Relaxed surfaces of ScTe (P63/mmc)

Miller indices refer to the conventional cell with roughly a = 4.2 Å, c = 6.9 Å. A slab's termination, or an adsorbate's site, needn't be the most stable one. Unless it was free, the lattice is the bulk crystal's, which may come from another functional.

A (0001) slab (8 Sc and 8 Te atoms), relaxed in r2SCAN+rVV10:
16
Lattice="4.1159 0 0 0 7.1289 0 0 0 28.7043" pbc="T T F"
Te 2.058 5.917 7.511
Sc 0 7.092 9.116
Sc 2.058 3.612 9.193
Te 2.058 1.222 10.851
Te 0 4.729 10.911
Sc 0 0.039 12.606
Sc 2.058 3.53 12.638
Te 2.058 5.941 14.325
Te 0 2.377 14.379
Sc 2.058 3.603 16.098
Sc 0 7.095 16.067
Te 2.058 1.164 17.794
Te 0 4.787 17.854
Sc 0 0.047 19.511
Sc 2.058 3.528 19.589
Te 0 2.353 21.193

A (20-23) slab (16 Sc and 16 Te atoms), relaxed in r2SCAN+rVV10 with the first 12 atoms held:
32
Lattice="4.1159 0 0 2.0579 17.4615 0 0 0 25.5845" pbc="T T F"
Sc 2.058 13.096 11.09
Te 2.058 6.093 11.677
Sc 4.116 8.185 11.794
Te 2.058 10.276 11.912
Sc 2.058 3.274 12.499
Te 4.116 13.732 13.086
Sc 2.058 15.824 13.203
Te 2.058 0.454 13.321
Sc 4.116 10.913 13.908
Te 4.116 3.91 14.495
Sc 2.058 6.002 14.612
Te 4.116 8.094 14.73
Te 2.058 0.586 7.377
Te 2.058 4.737 7.598
Sc 4.116 2.643 7.756
Sc 4.116 15.381 8.474
Te 4.116 8.347 8.804
Te 4.116 12.503 8.92
Sc 2.058 10.327 9.13
Sc 4.116 5.474 9.571
Te 2.058 15.962 10.309
Sc 2.058 0.604 10.352
Te 4.116 2.685 10.559
Sc 4.116 1.077 15.476
Sc 4.116 13.644 15.917
Te 2.058 11.54 16.097
Te 2.058 15.695 16.119
Sc 2.058 8.695 16.534
Sc 4.116 4.058 17.275
Te 2.058 1.944 17.507
Te 2.058 6.057 17.648
Sc 4.116 16.623 17.811
